Relaxed crystal structures

Mg8Hg7TcTe16 (R3m), relaxed in r2SCAN+rVV10:
{"group": "R3m", "cell": {"a": 9.186, "c": 44.575}, "sites": [["Mg", "3a", 0, 0, 0], ["Mg", "3a", 0, 0, 0.4999], ["Mg", "9b", 0.4999, 0.5001, -0.0003], ["Mg", "9b", 0.5004, 0.4996, 0.5], ["Tc", "3a", 0, 0, 0.2492], ["Hg", "3a", 0, 0, 0.7489], ["Hg", "9b", 0.4995, 0.5005, 0.2492], ["Hg", "9b", 0.5, 0.5, 0.749], ["Te", "3a", 0, 0, 0.1865], ["Te", "3a", 0, 0, 0.6852], ["Te", "9b", 0.4999, 0.5001, 0.1855], ["Te", "9b", 0.5001, 0.4999, 0.6854], ["Te", "3a", 0, 0, 0.4373], ["Te", "3a", 0, 0, 0.9373], ["Te", "9b", 0.5, 0.5, 0.4373], ["Te", "9b", 0.4963, 0.5037, 0.9368]]}

CuMg8Hg6MoTe16 (Cm), relaxed in r2SCAN+rVV10:
{"group": "Cm", "cell": {"a": 15.771, "b": 9.151, "c": 15.584, "beta": 109.48}, "sites": [["Mg", "2a", 0, 0, 0], ["Mg", "2a", -0.0025, 0.5, -0.0024], ["Mg", "4b", 0.2502, 0.2516, -0.0041], ["Mg", "2a", 0.5044, 0, 0.5059], ["Mg", "2a", 0.4995, 0.5, 0.5051], ["Mg", "4b", 0.751, 0.2456, 0.5083], ["Mo", "2a", 0.2484, 0, 0.76], ["Cu", "2a", 0.2499, 0.5, 0.7452], ["Hg", "4b", 0.5048, 0.2671, 0.7552], ["Hg", "2a", 0.7489, 0, 0.2508], ["Hg", "2a", 0.7485, 0.5, 0.2458], ["Hg", "4b", 1, 0.2522, 0.2506], ["Te", "2a", 0.1901, 0, 0.575], ["Te", "2a", 0.1893, 0.5, 0.5699], ["Te", "4b", 0.4367, 0.2488, 0.5611], ["Te", "2a", 0.6847, 0, 0.0558], ["Te", "2a", 0.6861, 0.5, 0.0532], ["Te", "4b", 0.9366, 0.25, 0.0585], ["Te", "2a", 0.4375, 0, 0.3162], ["Te", "2a", 0.439, 0.5, 0.3156], ["Te", "4b", 0.6889, 0.2524, 0.3174], ["Te", "2a", 0.4286, 0, 0.8054], ["Te", "2a", 0.4225, 0.5, 0.812], ["Te", "4b", 0.1949, 0.2637, 0.8034]]}

Mg7Hg6MoTe13I (R3), relaxed in r2SCAN+rVV10:
{"group": "R3", "cell": {"a": 12.248, "c": 22.231}, "sites": [["Mg", "3a", 0, 0, 0], ["Mg", "9b", -0.0503, 0.2013, 0.3296], ["Mg", "9b", 0.4287, 0.285, -0.0031], ["Mo", "3a", 0, 0, 0.5096], ["Hg", "9b", 0.1437, 0.4309, 0.4987], ["Hg", "9b", 0.4288, 0.296, 0.4993], ["I", "3a", 0, 0, 0.369], ["Te", "9b", 0.1446, 0.4298, 0.3699], ["Te", "9b", 0.4286, 0.2874, 0.3703], ["Te", "3a", 0, 0, 0.8743], ["Te", "9b", 0.1383, 0.4324, 0.8722], ["Te", "9b", 0.05, -0.1893, 0.5384]]}

Mg8Hg6AlRuTe16 (Cm), relaxed in r2SCAN+rVV10:
{"group": "Cm", "cell": {"a": 15.847, "b": 9.098, "c": 15.698, "beta": 109.81}, "sites": [["Mg", "2a", -0.004, 0, -0.0073], ["Mg", "2a", 0, 0.5, 0], ["Mg", "4b", 0.2504, 0.2503, -0.0059], ["Mg", "2a", 0.4993, 0, 0.5002], ["Mg", "2a", 0.502, 0.5, 0.5017], ["Mg", "4b", 0.7516, 0.2534, 0.5028], ["Ru", "2a", 0.2483, 0, 0.744], ["Al", "2a", 0.2515, 0.5, 0.7498], ["Hg", "4b", 0.5049, 0.2283, 0.7514], ["Hg", "2a", 0.748, 0, 0.2431], ["Hg", "2a", 0.7487, 0.5, 0.2442], ["Hg", "4b", 1.0003, 0.2472, 0.2477], ["Te", "2a", 0.1868, 0, 0.5618], ["Te", "2a", 0.1897, 0.5, 0.5689], ["Te", "4b", 0.4367, 0.2502, 0.5582], ["Te", "2a", 0.6852, 0, 0.052], ["Te", "2a", 0.6832, 0.5, 0.0506], ["Te", "4b", 0.9361, 0.2488, 0.0564], ["Te", "2a", 0.4383, 0, 0.3116], ["Te", "2a", 0.4366, 0.5, 0.3131], ["Te", "4b", 0.6887, 0.2492, 0.3132], ["Te", "2a", 0.4232, 0, 0.8121], ["Te", "2a", 0.4294, 0.5, 0.8028], ["Te", "4b", 0.195, 0.2487, 0.8033]]}

Mg8Hg7RhTe16 (R3m), relaxed in r2SCAN+rVV10:
{"group": "R3m", "cell": {"a": 9.15, "c": 44.407}, "sites": [["Mg", "3a", 0, 0, 0], ["Mg", "3a", 0, 0, 0.5004], ["Mg", "9b", 0.4988, 0.5012, -0.0006], ["Mg", "9b", 0.5012, 0.4988, 0.5012], ["Rh", "3a", 0, 0, 0.2498], ["Hg", "3a", 0, 0, 0.7489], ["Hg", "9b", 0.4976, 0.5024, 0.2502], ["Hg", "9b", 0.4998, 0.5002, 0.7495], ["Te", "3a", 0, 0, 0.1897], ["Te", "3a", 0, 0, 0.6846], ["Te", "9b", 0.4998, 0.5002, 0.1861], ["Te", "9b", 0.4999, 0.5001, 0.6858], ["Te", "3a", 0, 0, 0.4377], ["Te", "3a", 0, 0, 0.9375], ["Te", "9b", 0.5, 0.5, 0.4381], ["Te", "9b", 0.4898, 0.5102, 0.9361]]}

Mg7Hg6ReTe14 (R3), relaxed in r2SCAN+rVV10:
{"group": "R3", "cell": {"a": 12.152, "c": 22.213}, "sites": [["Mg", "3a", 0, 0, 0], ["Mg", "9b", 0.1445, 0.4301, 0.0007], ["Mg", "9b", 0.4302, 0.2858, -0.0016], ["Re", "3a", 0, 0, 0.5006], ["Hg", "9b", 0.1432, 0.4279, 0.4982], ["Hg", "9b", 0.4296, 0.2883, 0.4976], ["Te", "3a", 0, 0, 0.3761], ["Te", "9b", 0.1427, 0.428, 0.3704], ["Te", "9b", 0.4282, 0.2869, 0.3698], ["Te", "3a", 0, 0, 0.8744], ["Te", "9b", 0.1418, 0.4291, 0.8748], ["Te", "9b", 0.0453, -0.1843, 0.5386]]}

MgHgTe2 (R3m), relaxed in HSEsol:
{"group": "R3m", "cell": {"a": 4.57, "c": 22.215}, "sites": [["Mg", "3a", 0, 0, 0], ["Hg", "3a", 0, 0, 0.4986], ["Te", "3a", 0, 0, 0.3721], ["Te", "3a", 0, 0, 0.8744]]}
